Relaxed crystal structures

YBC3 (Pbam), relaxed in PBE:
{"group": "Pbam", "cell": {"a": 5.064, "b": 9.993, "c": 3.988}, "sites": [["Y", "4g", 0.1478, 0.1449, 0], ["C", "4h", 0.3852, 0.0447, 0.5], ["C", "4h", 0.3051, 0.3185, 0.5], ["C", "4h", 0.3644, 0.468, 0.5], ["B", "4h", 0.4905, 0.1918, 0.5]]}

YBC3 (Pmc21), relaxed in PBE:
{"group": "Pmc2_1", "cell": {"a": 3.672, "b": 5.214, "c": 5.182}, "sites": [["Y", "2a", 0, 0.7513, 0], ["B", "2b", 0.5, 0.1023, 0.8569], ["C", "2b", 0.5, 0.3953, 0.1444], ["C", "2b", 0.5, 0.1079, 0.1584], ["C", "2b", 0.5, 0.4072, 0.8452]]}

Y2C3 (I-43d), relaxed in PBE:
{"group": "I-43d", "cell": {"a": 8.244}, "sites": [["Y", "16c", 0.0504, 0.0504, 0.0504], ["C", "24d", 0.294, 0, 0.25]]}

YC4 (Pbam), relaxed in PBE:
{"group": "Pbam", "cell": {"a": 4.876, "b": 9.39, "c": 4.474}, "sites": [["Y", "4g", 0.1949, 0.1364, 0], ["C", "4h", 0.3875, 0.049, 0.5], ["C", "4h", 0.2946, 0.3158, 0.5], ["C", "4h", 0.3645, 0.4696, 0.5], ["C", "4h", 0.4853, 0.195, 0.5]]}

YBC (Cmcm), relaxed in PBE:
{"group": "Cmcm", "cell": {"a": 3.664, "b": 12.376, "c": 3.425}, "sites": [["Y", "4c", 0, 0.1471, 0.25], ["B", "4c", 0, 0.4605, 0.25], ["C", "4c", 0, 0.3408, 0.25]]}

Y4B3C13 (Pm), relaxed in PBE:
{"group": "Pm", "cell": {"a": 5.036, "b": 4.035, "c": 9.853, "beta": 89.83}, "sites": [["Y", "1a", 0.146, 0, 0.143], ["Y", "1a", 0.8532, 0, 0.8564], ["Y", "1a", 0.3557, 0, 0.6437], ["Y", "1a", 0.6437, 0, 0.3542], ["C", "1b", 0.3825, 0.5, 0.0485], ["C", "1b", 0.6098, 0.5, 0.9567], ["C", "1b", 0.1134, 0.5, 0.5428], ["C", "1b", 0.8899, 0.5, 0.4518], ["C", "1b", 0.2808, 0.5, 0.3147], ["B", "1b", 0.7178, 0.5, 0.6832], ["B", "1b", 0.2182, 0.5, 0.8146], ["B", "1b", 0.7846, 0.5, 0.1869], ["C", "1b", 0.3617, 0.5, 0.4626], ["C", "1b", 0.6327, 0.5, 0.5249], ["C", "1b", 0.1305, 0.5, 0.9701], ["C", "1b", 0.8626, 0.5, 0.0323], ["C", "1b", 0.465, 0.5, 0.1945], ["C", "1b", 0.5322, 0.5, 0.8111], ["C", "1b", 0.0332, 0.5, 0.6873], ["C", "1b", 0.9796, 0.5, 0.3103]]}

YBC3 (Pbam), relaxed in PBE:
{"group": "Pbam", "cell": {"a": 6.313, "b": 8.075, "c": 3.952}, "sites": [["Y", "4g", -0.0044, 0.294, 0], ["C", "4h", 0.9907, 0.0891, 0.5], ["B", "4h", 0.2174, 0.1621, 0.5], ["C", "4h", 0.7713, 0.1465, 0.5], ["C", "4h", 0.3791, 1.0047, 0.5]]}
